Relaxed surfaces of DyNiSi (Pnma)

Miller indices refer to the conventional cell with roughly a = 6.8 Å, b = 4.2 Å, c = 7.2 Å. A slab's termination, or an adsorbate's site, needn't be the most stable one. Unless it was free, the lattice is the bulk crystal's, which may come from another functional.

A (101) slab (8 Dy, 8 Ni and 8 Si atoms), relaxed in RPBE:
24
Lattice="4.1913 0 0 0 10.0257 0 0 0 23.4206" pbc="T T F"
Dy 1.048 4.191 7.74
Dy 3.143 9.159 7.731
Si 3.143 2.131 7.963
Ni 1.048 7.222 8.357
Ni 1.048 1.276 8.61
Si 3.143 6.188 8.603
Ni 3.143 3.983 9.704
Si 1.048 9.103 9.728
Si 1.048 3.072 10.541
Ni 3.143 8.076 10.512
Dy 3.143 1.012 10.71
Dy 1.048 6.082 10.799
Dy 3.143 3.944 12.621
Dy 1.048 9.013 12.711
Ni 1.048 1.949 12.909
Si 3.143 6.954 12.88
Si 3.143 0.923 13.693
Ni 1.048 6.043 13.716
Si 1.048 3.838 14.818
Ni 3.143 8.75 14.81
Ni 3.143 2.803 15.064
Si 1.048 7.894 15.458
Dy 1.048 0.866 15.69
Dy 3.143 5.835 15.68

A (101) slab with O added as an adsorbate (16 Dy, 16 Ni, 1 O and 16 Si atoms), relaxed in RPBE with the first 24 atoms held:
49
Lattice="8.3826 0 0 0 10.0257 0 0 0 23.4206" pbc="T T F"
Dy 1.048 4.191 6.49
Dy 5.239 4.191 6.49
Dy 3.143 9.159 6.481
Dy 7.335 9.159 6.481
Si 3.143 2.131 6.713
Si 7.335 2.131 6.713
Ni 1.048 7.222 7.107
Ni 5.239 7.222 7.107
Ni 1.048 1.276 7.36
Ni 5.239 1.276 7.36
Si 3.143 6.188 7.353
Si 7.335 6.188 7.353
Ni 3.143 3.983 8.454
Ni 7.335 3.983 8.454
Si 1.048 9.103 8.478
Si 5.239 9.103 8.478
Si 1.048 3.072 9.291
Si 5.239 3.072 9.291
Ni 3.143 8.076 9.262
Ni 7.335 8.076 9.262
Dy 3.143 1.012 9.46
Dy 7.335 1.012 9.46
Dy 1.048 6.082 9.549
Dy 5.239 6.082 9.549
Dy 3.143 3.942 11.363
Dy 7.335 3.92 11.399
Dy 1.04 9.037 11.47
Dy 5.247 9.037 11.47
Si 7.335 6.948 11.613
Si 3.143 6.974 11.629
Ni 1.067 1.966 11.709
Ni 5.22 1.966 11.709
Si 7.335 0.955 12.357
Ni 1.055 6.036 12.449
Ni 5.232 6.036 12.449
Si 3.144 0.89 12.553
Si 1.054 3.82 13.504
Si 5.233 3.82 13.504
Ni 3.143 8.705 13.535
Ni 7.335 8.684 13.473
Ni 3.143 2.797 13.806
Ni 7.335 2.894 13.994
Si 1.059 7.86 14.187
Si 5.228 7.86 14.187
Dy 3.143 5.807 14.421
Dy 7.335 5.82 14.41
Dy 0.798 0.831 14.624
Dy 5.488 0.831 14.624
O 7.335 1.476 15.485

A (101) slab with O added as an adsorbate (16 Dy, 16 Ni, 1 O and 16 Si atoms), relaxed in RPBE with the first 24 atoms held:
49
Lattice="8.3826 0 0 0 10.0257 0 0 0 23.4206" pbc="T T F"
Dy 1.048 4.191 6.49
Dy 5.239 4.191 6.49
Dy 3.143 9.159 6.481
Dy 7.335 9.159 6.481
Si 3.143 2.131 6.713
Si 7.335 2.131 6.713
Ni 1.048 7.222 7.107
Ni 5.239 7.222 7.107
Ni 1.048 1.276 7.36
Ni 5.239 1.276 7.36
Si 3.143 6.188 7.353
Si 7.335 6.188 7.353
Ni 3.143 3.983 8.454
Ni 7.335 3.983 8.454
Si 1.048 9.103 8.478
Si 5.239 9.103 8.478
Si 1.048 3.072 9.291
Si 5.239 3.072 9.291
Ni 3.143 8.076 9.262
Ni 7.335 8.076 9.262
Dy 3.143 1.012 9.46
Dy 7.335 1.012 9.46
Dy 1.048 6.082 9.549
Dy 5.239 6.082 9.549
Dy 3.175 3.948 11.363
Dy 7.304 3.948 11.363
Dy 1.048 8.988 11.499
Dy 5.239 9.012 11.456
Ni 1.048 1.961 11.638
Ni 5.239 1.924 11.678
Si 3.153 6.958 11.655
Si 7.325 6.958 11.655
Ni 1.048 5.989 12.32
Si 3.138 0.916 12.462
Si 7.341 0.916 12.462
Ni 5.239 6.033 12.491
Si 1.048 3.807 13.429
Si 5.239 3.866 13.612
Ni 3.121 8.7 13.561
Ni 7.357 8.7 13.561
Ni 3.168 2.821 13.813
Ni 7.31 2.821 13.813
Si 5.239 7.831 14.193
Dy 5.239 0.831 14.442
Si 1.048 8.115 14.402
Dy 1.048 1.031 14.473
Dy 2.987 5.861 14.499
Dy 7.491 5.861 14.499
O 1.048 6.694 15.402
